Relaxed structures from a DFT study of vanadium on Pt's site in free-standing monolayer 1T-PtSe2

They can include metastable forms and reference structures, such as a clean host or a free molecule. Learned potentials proposed many of the starting structures, and made any amorphous part.

A slab (Pt63Se128V, charge +1), relaxed in r2SCAN+rVV10:
192
Lattice="29.4756 0 0 -14.7378 25.5266 0 0 0 19" pbc="T T F"
Se 14.772 23.35 7.931
Se 1.766 1.017 8.139
Se 12.889 7.444 8.146
Se 16.586 7.442 8.147
Se 14.738 10.644 8.147
Se 27.749 0.943 8.223
Se 5.442 1.033 8.197
Se 9.173 1.049 8.173
Se 23.997 1.039 8.195
Se 12.88 1.05 8.168
Se 16.582 1.051 8.169
Se 20.283 1.051 8.175
Se -0.001 4.214 8.159
Se 3.666 4.24 8.156
Se 7.341 4.238 8.164
Se 11.035 4.244 8.156
Se 14.734 4.245 8.151
Se 18.434 4.244 8.159
Se 22.135 4.234 8.175
Se 25.835 4.206 8.186
Se -1.831 7.423 8.177
Se 1.838 7.433 8.175
Se 5.509 7.441 8.174
Se 9.195 7.444 8.159
Se 20.282 7.437 8.162
Se 23.973 7.426 8.177
Se -3.673 10.629 8.186
Se 0.003 10.631 8.193
Se 3.679 10.636 8.192
Se 7.358 10.643 8.179
Se 11.045 10.646 8.159
Se 18.433 10.641 8.155
Se 22.121 10.634 8.173
Se -5.518 13.831 8.191
Se -1.837 13.826 8.205
Se 1.842 13.828 8.208
Se 5.523 13.835 8.199
Se 9.206 13.847 8.181
Se 12.892 13.848 8.159
Se 16.585 13.845 8.155
Se 20.273 13.842 8.173
Se -7.366 17.031 8.191
Se -3.682 17.019 8.208
Se 0.001 17.016 8.215
Se 3.685 17.02 8.211
Se 7.37 17.032 8.196
Se 14.741 17.049 8.156
Se 11.055 17.057 8.181
Se 18.423 17.053 8.173
Se -9.216 20.231 8.187
Se -5.533 20.209 8.201
Se -1.846 20.203 8.207
Se 1.843 20.203 8.208
Se 5.532 20.21 8.201
Se 9.221 20.229 8.182
Se 12.906 20.263 8.162
Se 16.578 20.28 8.175
Se -11.068 23.414 8.17
Se -7.398 23.39 8.19
Se -3.701 23.388 8.188
Se -0.004 23.388 8.189
Se 3.692 23.389 8.192
Se 7.389 23.393 8.193
Se 11.076 23.425 8.169
Pt 7.323 -0.001 9.504
Pt 11.033 -0.001 9.497
Pt 14.732 0 9.497
Pt 18.428 0 9.5
Pt 22.128 0 9.507
Pt -1.793 3.103 9.501
Pt 1.827 3.142 9.47
Pt 5.501 3.176 9.493
Pt 9.193 3.186 9.488
Pt 12.887 3.188 9.479
Pt 16.581 3.188 9.48
Pt 20.277 3.185 9.492
Pt 23.975 3.171 9.509
Pt -3.663 6.344 9.5
Pt 0.003 6.347 9.493
Pt 3.672 6.36 9.497
Pt 7.358 6.373 9.487
Pt 11.047 6.379 9.474
Pt 14.737 6.38 9.468
Pt 18.428 6.377 9.477
Pt 22.121 6.368 9.493
Pt -5.518 9.557 9.5
Pt -1.837 9.552 9.508
Pt 1.841 9.557 9.511
Pt 5.523 9.566 9.505
Pt 9.209 9.573 9.487
Pt 12.895 9.575 9.471
Pt 16.583 9.573 9.469
Pt 20.271 9.567 9.484
Pt -7.368 12.761 9.501
Pt -3.683 12.755 9.517
Pt 0.001 12.754 9.526
Pt 3.686 12.76 9.525
Pt 7.372 12.768 9.51
Pt 11.056 12.772 9.488
Pt 14.739 12.771 9.474
Pt 18.424 12.768 9.482
Pt -9.218 15.966 9.501
Pt -5.531 15.955 9.521
Pt -1.843 15.951 9.534
Pt 1.845 15.953 9.537
Pt 5.534 15.96 9.527
Pt 9.222 15.973 9.509
Pt 12.901 15.974 9.487
Pt 16.579 15.969 9.484
Pt -3.691 19.147 9.531
Pt -0.001 19.145 9.535
Pt 3.69 19.149 9.532
Pt -11.072 19.179 9.501
Pt -7.38 19.153 9.519
Pt 7.383 19.159 9.519
Pt 11.078 19.188 9.502
Pt 14.742 19.174 9.482
Pt -9.236 22.347 9.521
Pt -5.545 22.34 9.519
Pt -1.85 22.337 9.518
Pt 1.843 22.337 9.52
Pt 5.538 22.341 9.519
Pt -12.936 22.407 9.501
Pt 9.236 22.352 9.514
Pt 12.946 22.399 9.476
V 14.959 25.124 9.504
Pt -11.129 25.514 9.53
Pt 11.099 25.517 9.535
Se 0.043 1.964 10.781
Se 3.651 2.119 10.838
Se 7.348 2.128 10.824
Se 11.041 2.133 10.81
Se 14.733 2.135 10.807
Se 18.424 2.133 10.813
Se 22.118 2.127 10.828
Se 25.823 2.11 10.844
Se -1.824 5.256 10.815
Se 1.837 5.261 10.809
Se 5.521 5.296 10.813
Se 9.207 5.314 10.805
Se 12.893 5.319 10.795
Se 16.579 5.32 10.796
Se 20.267 5.314 10.81
Se 23.961 5.299 10.824
Se -3.68 8.478 10.824
Se 0.002 8.472 10.827
Se 3.685 8.484 10.829
Se 7.374 8.496 10.815
Se 11.058 8.506 10.799
Se 14.739 8.508 10.79
Se 18.42 8.506 10.798
Se 22.107 8.496 10.815
Se -5.533 11.685 10.828
Se -1.844 11.678 10.84
Se 1.845 11.682 10.845
Se 5.536 11.691 10.837
Se 9.223 11.698 10.818
Se 12.903 11.701 10.799
Se 16.578 11.7 10.796
Se 20.257 11.695 10.811
Se -7.386 14.89 10.829
Se -3.694 14.882 10.848
Se 7.389 14.897 10.838
Se 11.072 14.901 10.817
Se 14.741 14.898 10.803
Se 18.41 14.896 10.811
Se -9.241 18.098 10.829
Se -5.545 18.085 10.848
Se 9.244 18.109 10.833
Se 12.92 18.105 10.814
Se 16.565 18.098 10.816
Se -11.113 21.31 10.827
Se -7.397 21.284 10.848
Se -3.7 21.284 10.847
Se -0.005 21.283 10.848
Se 3.693 21.284 10.848
Se 7.396 21.288 10.842
Se 11.124 21.334 10.808
Se 14.734 21.295 10.833
Se -9.259 24.48 10.844
Se -5.559 24.48 10.825
Se -1.857 24.477 10.825
Se 1.841 24.476 10.828
Se 5.537 24.476 10.832
Se 0 14.882 10.857
Se 3.694 14.888 10.854
Se -1.849 18.083 10.858
Se 1.847 18.085 10.859
Se 5.545 18.092 10.85
Se 9.228 24.474 10.85
Se 12.966 24.508 10.874
Se -12.871 24.411 11.069

A slab (Pt24Se50V, net moment 1 μB), relaxed in rev-vdW-DF2:
75
Lattice="18.5935 0 0 -9.2967 16.1024 0 0 0 19" pbc="T T F"
Se 16.638 1.129 7.97
Se 1.764 1.084 8.299
Se 5.555 1.07 8.293
Se 9.306 1.061 8.294
Se 13.055 1.052 8.263
Se 0.026 4.286 8.268
Se 3.708 4.284 8.29
Se 7.439 4.285 8.289
Se 11.169 4.286 8.277
Se 14.913 4.27 8.262
Se -1.855 7.51 8.278
Se 1.851 7.515 8.291
Se 5.581 7.513 8.279
Se 9.305 7.518 8.288
Se 13.031 7.513 8.293
Se -3.733 10.744 8.28
Se -0.008 10.74 8.282
Se 3.714 10.742 8.291
Se 7.44 10.75 8.29
Se 11.148 10.756 8.293
Se 5.598 13.936 8.269
Se -5.625 13.983 8.28
Se -1.874 13.964 8.281
Se 1.865 13.954 8.279
Se 9.24 14.032 8.299
V 18.207 0.223 9.538
Pt 3.642 0.019 9.601
Pt 7.422 0.002 9.611
Pt -1.819 3.155 9.562
Pt 1.848 3.218 9.634
Pt 5.569 3.217 9.614
Pt 9.304 3.214 9.608
Pt 13.039 3.207 9.585
Pt -3.701 6.415 9.601
Pt 0.001 6.431 9.608
Pt 3.718 6.439 9.606
Pt 7.441 6.439 9.607
Pt 11.165 6.437 9.608
Pt -1.869 9.665 9.6
Pt 1.855 9.664 9.61
Pt 5.579 9.663 9.606
Pt 9.295 9.671 9.614
Pt 13.006 9.674 9.61
Pt -3.749 12.9 9.594
Pt -0.008 12.889 9.601
Pt 3.728 12.886 9.609
Pt 7.434 12.893 9.635
Pt 11.101 12.939 9.601
Pt 1.891 16.1 9.602
Pt 5.655 16.1 9.563
Se 3.705 2.146 10.942
Se 7.437 2.149 10.933
Se 11.183 2.148 10.92
Se 14.908 2.128 10.906
Se -1.841 5.29 10.901
Se 13.028 5.344 10.92
Se 1.865 5.378 10.947
Se 5.577 5.37 10.931
Se 9.303 5.364 10.928
Se -3.72 8.573 10.923
Se -0.01 8.584 10.929
Se 3.718 8.588 10.93
Se 7.435 8.588 10.931
Se 11.154 8.587 10.933
Se -5.613 11.837 10.917
Se -1.879 11.82 10.917
Se 1.858 11.819 10.93
Se 5.572 11.798 10.947
Se 9.291 11.821 10.942
Se -3.761 15.045 10.917
Se 0.012 15.037 10.925
Se -7.596 15.12 10.86
Se 3.795 15.052 10.902
Se 0.015 2.167 11.029
Se 7.428 15.006 11.03

A slab (Pt63Se128V, net moment 1 μB), relaxed in r2SCAN+rVV10:
192
Lattice="29.4756 0 0 -14.7378 25.5266 0 0 0 19" pbc="T T F"
Se 27.542 1.116 7.977
Se 23.99 1.04 8.247
Se 25.832 4.23 8.246
Se 1.764 1.085 8.272
Se 5.498 1.068 8.281
Se 9.196 1.063 8.288
Se 12.893 1.061 8.288
Se 16.589 1.058 8.286
Se 20.289 1.051 8.276
Se 0.028 4.248 8.261
Se 3.666 4.248 8.288
Se 11.051 4.25 8.289
Se 14.742 4.248 8.287
Se 18.434 4.246 8.279
Se 22.126 4.243 8.259
Se 7.36 4.252 8.287
Se -1.829 7.435 8.27
Se 1.839 7.442 8.287
Se 5.525 7.443 8.281
Se 9.211 7.442 8.284
Se 12.899 7.441 8.286
Se 16.588 7.441 8.284
Se 20.278 7.439 8.279
Se 23.972 7.43 8.275
Se -3.68 10.631 8.28
Se 0 10.634 8.282
Se 3.68 10.635 8.285
Se 7.369 10.635 8.281
Se 11.057 10.634 8.282
Se 14.744 10.635 8.286
Se 18.43 10.635 8.287
Se 22.117 10.631 8.286
Se -5.529 13.828 8.284
Se -1.845 13.827 8.283
Se 1.838 13.828 8.284
Se 5.524 13.829 8.283
Se 9.212 13.827 8.281
Se 12.899 13.828 8.284
Se 16.583 13.832 8.289
Se 20.265 13.83 8.288
Se -7.379 17.025 8.281
Se -3.692 17.021 8.28
Se -0.005 17.021 8.283
Se 3.681 17.021 8.284
Se 7.367 17.022 8.285
Se 11.055 17.02 8.281
Se 14.735 17.027 8.287
Se 18.415 17.031 8.288
Se -9.234 20.224 8.274
Se -5.541 20.217 8.275
Se -1.849 20.213 8.28
Se 1.84 20.211 8.283
Se 5.527 20.21 8.283
Se 9.212 20.213 8.287
Se 12.892 20.228 8.288
Se 16.561 20.231 8.28
Se -11.102 23.427 8.266
Se -7.393 23.412 8.274
Se -3.695 23.404 8.281
Se -0.001 23.401 8.284
Se 3.691 23.398 8.28
Se 7.384 23.393 8.27
Se 11.073 23.379 8.261
Se 14.68 23.456 8.272
V 29.127 0.201 9.52
Pt 3.611 0.02 9.588
Pt 7.337 0.005 9.606
Pt 11.041 0.002 9.609
Pt 14.74 0 9.609
Pt 18.44 -0.002 9.604
Pt -1.801 3.13 9.553
Pt 1.83 3.188 9.627
Pt 5.511 3.19 9.611
Pt 9.202 3.189 9.612
Pt 12.895 3.188 9.613
Pt 16.589 3.186 9.608
Pt 20.284 3.183 9.595
Pt 23.979 3.174 9.569
Pt -3.659 6.348 9.589
Pt 0.006 6.367 9.604
Pt 3.683 6.379 9.608
Pt 7.366 6.38 9.609
Pt 11.054 6.379 9.611
Pt 14.743 6.378 9.61
Pt 18.433 6.375 9.604
Pt 22.124 6.369 9.594
Pt -5.516 9.558 9.604
Pt -1.839 9.562 9.602
Pt 1.842 9.568 9.609
Pt 5.526 9.572 9.606
Pt 9.212 9.571 9.606
Pt 12.899 9.571 9.609
Pt 16.586 9.57 9.61
Pt 20.273 9.567 9.608
Pt -7.368 12.762 9.609
Pt -3.686 12.76 9.606
Pt -0.003 12.762 9.608
Pt 3.682 12.764 9.608
Pt 7.368 12.764 9.606
Pt 11.055 12.763 9.606
Pt 14.74 12.764 9.611
Pt 18.424 12.765 9.613
Pt -9.219 15.964 9.609
Pt -5.535 15.959 9.605
Pt -1.849 15.957 9.606
Pt 1.838 15.957 9.608
Pt 5.525 15.956 9.608
Pt 9.211 15.955 9.606
Pt 12.896 15.957 9.609
Pt 16.577 15.963 9.612
Pt -0.006 19.149 9.606
Pt 3.684 19.148 9.608
Pt 7.37 19.148 9.611
Pt 11.055 19.148 9.608
Pt -7.388 19.159 9.598
Pt -3.697 19.152 9.601
Pt 14.731 19.159 9.611
Pt 18.402 19.17 9.605
Pt -5.548 22.345 9.598
Pt -1.851 22.34 9.605
Pt 1.844 22.339 9.606
Pt 5.537 22.338 9.603
Pt 9.226 22.337 9.605
Pt 12.892 22.348 9.627
Pt -9.249 22.358 9.588
Pt 16.526 22.389 9.587
Pt 7.411 25.522 9.59
Pt 11.126 25.521 9.554
Se 3.665 2.124 10.935
Se 7.352 2.129 10.934
Se 11.048 2.128 10.936
Se 14.744 2.127 10.934
Se 18.443 2.127 10.926
Se 22.143 2.126 10.908
Se 25.825 2.108 10.893
Se -1.824 5.24 10.894
Se 1.848 5.325 10.946
Se 5.522 5.32 10.935
Se 9.208 5.318 10.935
Se 12.899 5.317 10.935
Se 16.59 5.315 10.931
Se 20.282 5.308 10.92
Se 23.968 5.288 10.907
Se -3.673 8.477 10.922
Se -0.002 8.495 10.932
Se 3.686 8.509 10.934
Se 7.368 8.51 10.931
Se 11.054 8.509 10.932
Se 14.742 8.506 10.933
Se 18.43 8.502 10.931
Se 22.117 8.491 10.926
Se -5.524 11.687 10.929
Se -1.844 11.69 10.93
Se 1.84 11.698 10.933
Se 5.526 11.7 10.931
Se 9.211 11.7 10.93
Se 12.896 11.699 10.932
Se 16.582 11.698 10.935
Se 20.268 11.694 10.934
Se -7.374 14.893 10.931
Se -3.691 14.891 10.929
Se -0.006 14.892 10.932
Se 3.682 14.892 10.932
Se 7.368 14.891 10.931
Se 11.052 14.891 10.931
Se 14.736 14.893 10.935
Se 18.419 14.895 10.936
Se -9.226 18.098 10.928
Se -5.542 18.092 10.923
Se -1.852 18.087 10.927
Se 1.838 18.086 10.932
Se 5.527 18.084 10.933
Se 9.211 18.08 10.934
Se 12.892 18.085 10.935
Se 16.57 18.095 10.933
Se -11.096 21.31 10.913
Se -7.401 21.29 10.915
Se -3.701 21.28 10.923
Se -0.004 21.278 10.929
Se 3.692 21.279 10.93
Se 7.38 21.281 10.933
Se 11.051 21.264 10.946
Se 14.731 21.29 10.935
Se -13.041 24.547 10.852
Se -9.266 24.481 10.913
Se -5.549 24.468 10.928
Se -1.847 24.466 10.931
Se 1.854 24.467 10.929
Se 5.56 24.469 10.922
Se 9.288 24.486 10.895
Se 0.011 2.155 11.023
Se 12.877 24.44 11.023

A slab (Pt24Se50V, charge -1, net moment 2 μB), relaxed in rev-vdW-DF2:
75
Lattice="18.5935 0 0 -9.2967 16.1024 0 0 0 19" pbc="T T F"
Se 16.722 1.173 8.034
Se 9.243 13.915 8.145
Se 1.797 1.049 8.195
Se 5.571 1.067 8.182
Se 9.325 1.066 8.185
Se 13.094 1.06 8.187
Se 0.006 4.311 8.166
Se 3.712 4.276 8.179
Se 7.438 4.276 8.188
Se 11.162 4.285 8.178
Se 14.861 4.327 8.151
Se -1.864 7.528 8.172
Se 1.861 7.517 8.174
Se 5.58 7.495 8.173
Se 9.294 7.5 8.18
Se 13.005 7.524 8.173
Se -3.731 10.744 8.17
Se 0.003 10.745 8.168
Se 3.727 10.738 8.181
Se 7.434 10.713 8.176
Se 11.145 10.737 8.177
Se 5.614 13.948 8.188
Se -5.605 13.967 8.176
Se -1.859 13.964 8.168
Se 1.887 13.96 8.172
Pt 3.677 0 9.5
Pt 7.441 0 9.499
Pt 11.208 0 9.5
Pt 14.977 0 9.5
V 18.355 0 9.5
Pt 1.829 3.201 9.505
Pt 5.566 3.207 9.51
Pt 9.306 3.21 9.51
Pt 13.037 3.219 9.493
Pt -1.864 3.254 9.468
Pt -0.003 6.449 9.497
Pt 3.71 6.428 9.499
Pt 7.435 6.425 9.506
Pt 11.158 6.435 9.502
Pt -3.721 6.459 9.497
Pt 5.575 9.644 9.503
Pt -5.586 9.675 9.501
Pt -1.862 9.677 9.493
Pt 1.861 9.667 9.497
Pt 9.294 9.653 9.503
Pt 7.433 12.848 9.533
Pt -3.731 12.895 9.489
Pt 0.009 12.892 9.489
Pt 3.741 12.883 9.507
Pt 11.126 12.901 9.495
Se 3.692 2.136 10.823
Se 7.438 2.139 10.831
Se 11.184 2.142 10.828
Se 14.911 2.155 10.812
Se -1.862 5.39 10.824
Se 1.848 5.365 10.823
Se 5.566 5.358 10.829
Se 9.3 5.358 10.831
Se 13.024 5.364 10.819
Se -3.716 8.607 10.827
Se -0.003 8.602 10.82
Se 3.708 8.579 10.827
Se 7.432 8.574 10.828
Se 11.158 8.586 10.825
Se -5.585 11.826 10.821
Se -1.858 11.827 10.811
Se 1.865 11.818 10.822
Se 5.564 11.775 10.85
Se 9.303 11.791 10.835
Se -3.725 15.035 10.817
Se 0.028 15.037 10.814
Se 3.797 15.043 10.813
Se -7.499 15.054 10.804
Se -0.054 2.187 10.856
Se 7.425 14.93 10.966

A slab (Pt63Se128V, charge -1, net moment 2 μB), relaxed in r2SCAN+rVV10:
192
Lattice="29.4756 0 0 -14.7378 25.5266 0 0 0 19" pbc="T T F"
Se 1.83 1.077 8.15
Se 27.611 1.129 8.077
Se 14.712 23.333 8.129
Se 5.507 1.063 8.177
Se 9.203 1.067 8.179
Se 12.896 1.067 8.181
Se 16.59 1.066 8.181
Se 20.286 1.064 8.18
Se 23.994 1.056 8.179
Se 0.002 4.265 8.172
Se 3.679 4.254 8.173
Se 7.364 4.252 8.185
Se 11.051 4.252 8.194
Se 14.74 4.252 8.195
Se 18.427 4.252 8.19
Se 22.11 4.254 8.175
Se 25.784 4.274 8.153
Se 1.843 7.447 8.169
Se 5.531 7.443 8.175
Se 9.212 7.439 8.192
Se 12.896 7.439 8.199
Se 16.579 7.44 8.197
Se 20.26 7.444 8.185
Se -1.845 7.452 8.166
Se 23.94 7.453 8.168
Se -3.69 10.64 8.164
Se -0.001 10.639 8.16
Se 3.688 10.635 8.166
Se 7.374 10.631 8.179
Se 11.055 10.628 8.192
Se 14.736 10.628 8.196
Se 18.417 10.631 8.19
Se 22.098 10.637 8.176
Se -5.535 13.829 8.164
Se -1.846 13.83 8.155
Se 1.844 13.829 8.155
Se 5.532 13.826 8.167
Se 9.215 13.819 8.18
Se 12.896 13.816 8.189
Se 16.576 13.819 8.189
Se 20.256 13.824 8.178
Se -7.379 17.019 8.166
Se -3.69 17.022 8.154
Se 0 17.023 8.15
Se 3.69 17.021 8.157
Se 7.375 17.018 8.172
Se 11.056 17.006 8.179
Se 14.735 17.005 8.182
Se 18.415 17.012 8.178
Se -9.225 20.211 8.172
Se -5.536 20.214 8.158
Se -1.844 20.216 8.152
Se 1.847 20.215 8.154
Se 5.537 20.213 8.165
Se 9.22 20.209 8.183
Se 12.892 20.195 8.181
Se 16.574 20.201 8.177
Se -11.078 23.404 8.181
Se -7.384 23.405 8.169
Se -3.69 23.407 8.164
Se 0.003 23.407 8.164
Se 3.697 23.406 8.166
Se 7.392 23.402 8.174
Se 11.077 23.393 8.19
Pt 3.652 0 9.5
Pt 7.348 0 9.499
Pt 11.046 0 9.5
Pt 14.742 0 9.5
Pt 18.439 0 9.5
Pt 22.144 0 9.5
Pt 25.846 0 9.5
V 29.377 0 9.5
Pt -1.842 3.208 9.479
Pt 1.823 3.186 9.499
Pt 5.509 3.186 9.504
Pt 9.202 3.187 9.513
Pt 12.894 3.187 9.516
Pt 16.586 3.187 9.515
Pt 20.278 3.187 9.508
Pt 23.966 3.19 9.491
Pt -3.684 6.39 9.491
Pt -0.002 6.387 9.495
Pt 3.677 6.379 9.497
Pt 7.362 6.376 9.511
Pt 11.05 6.376 9.522
Pt 14.738 6.376 9.524
Pt 18.426 6.377 9.517
Pt 22.111 6.38 9.501
Pt -5.527 9.576 9.496
Pt -1.843 9.579 9.489
Pt 1.84 9.576 9.489
Pt 5.523 9.57 9.499
Pt 9.208 9.567 9.514
Pt 12.894 9.566 9.523
Pt 16.58 9.568 9.521
Pt 20.265 9.571 9.51
Pt -7.371 12.766 9.499
Pt -3.686 12.769 9.486
Pt -0.001 12.769 9.481
Pt 3.683 12.765 9.487
Pt 7.367 12.761 9.501
Pt 11.052 12.758 9.514
Pt 14.737 12.758 9.518
Pt 18.421 12.761 9.512
Pt 12.895 15.947 9.511
Pt -9.214 15.956 9.5
Pt -5.53 15.959 9.485
Pt -1.844 15.96 9.476
Pt 1.842 15.959 9.478
Pt 5.527 15.955 9.489
Pt 9.21 15.95 9.503
Pt 16.578 15.951 9.51
Pt 3.688 19.149 9.482
Pt 7.373 19.146 9.498
Pt 11.054 19.137 9.509
Pt 14.736 19.14 9.505
Pt 18.415 19.147 9.502
Pt -7.376 19.15 9.489
Pt -3.688 19.151 9.478
Pt 0.001 19.15 9.475
Pt -9.229 22.34 9.495
Pt -5.536 22.34 9.487
Pt -1.844 22.34 9.483
Pt 1.849 22.34 9.484
Pt 5.54 22.339 9.491
Pt 9.228 22.337 9.509
Pt 12.896 22.319 9.522
Pt 16.561 22.34 9.501
Se 3.661 2.123 10.818
Se 7.354 2.122 10.83
Se 11.048 2.12 10.835
Se 14.741 2.12 10.836
Se 18.435 2.121 10.833
Se 22.129 2.125 10.825
Se 25.814 2.133 10.81
Se -1.846 5.331 10.819
Se 1.836 5.326 10.823
Se 5.513 5.316 10.827
Se 9.202 5.312 10.841
Se 12.894 5.311 10.847
Se 16.585 5.311 10.845
Se 20.275 5.314 10.835
Se 23.958 5.317 10.816
Se -3.682 8.52 10.82
Se -0.002 8.521 10.817
Se 3.677 8.515 10.822
Se 7.359 8.508 10.833
Se 11.047 8.505 10.846
Se 14.738 8.504 10.849
Se 18.427 8.506 10.842
Se 22.113 8.509 10.827
Se -5.522 11.707 10.82
Se -1.842 11.71 10.81
Se 1.838 11.708 10.811
Se 5.519 11.702 10.821
Se 9.203 11.698 10.835
Se 12.892 11.696 10.845
Se 16.582 11.697 10.844
Se 20.27 11.701 10.833
Se -7.364 14.896 10.82
Se -3.682 14.899 10.807
Se -0.001 14.899 10.803
Se 3.679 14.895 10.809
Se 7.361 14.89 10.824
Se 11.047 14.887 10.835
Se 14.737 14.887 10.839
Se 18.426 14.891 10.833
Se -9.207 18.084 10.824
Se -5.525 18.087 10.808
Se -1.842 18.088 10.8
Se 1.841 18.086 10.802
Se 5.523 18.083 10.814
Se 9.202 18.074 10.832
Se 12.893 18.074 10.833
Se 16.581 18.079 10.83
Se -11.059 21.273 10.827
Se -7.374 21.275 10.814
Se -3.686 21.274 10.806
Se 0.002 21.274 10.804
Se 3.69 21.274 10.809
Se 7.372 21.273 10.824
Se 11.046 21.252 10.847
Se 14.739 21.262 10.829
Se -12.907 24.45 10.85
Se -9.23 24.464 10.822
Se -5.535 24.46 10.82
Se -1.842 24.459 10.818
Se 1.852 24.46 10.818
Se 5.548 24.463 10.819
Se 9.256 24.471 10.821
Se -0.026 2.193 10.871
Se 12.873 24.398 10.923
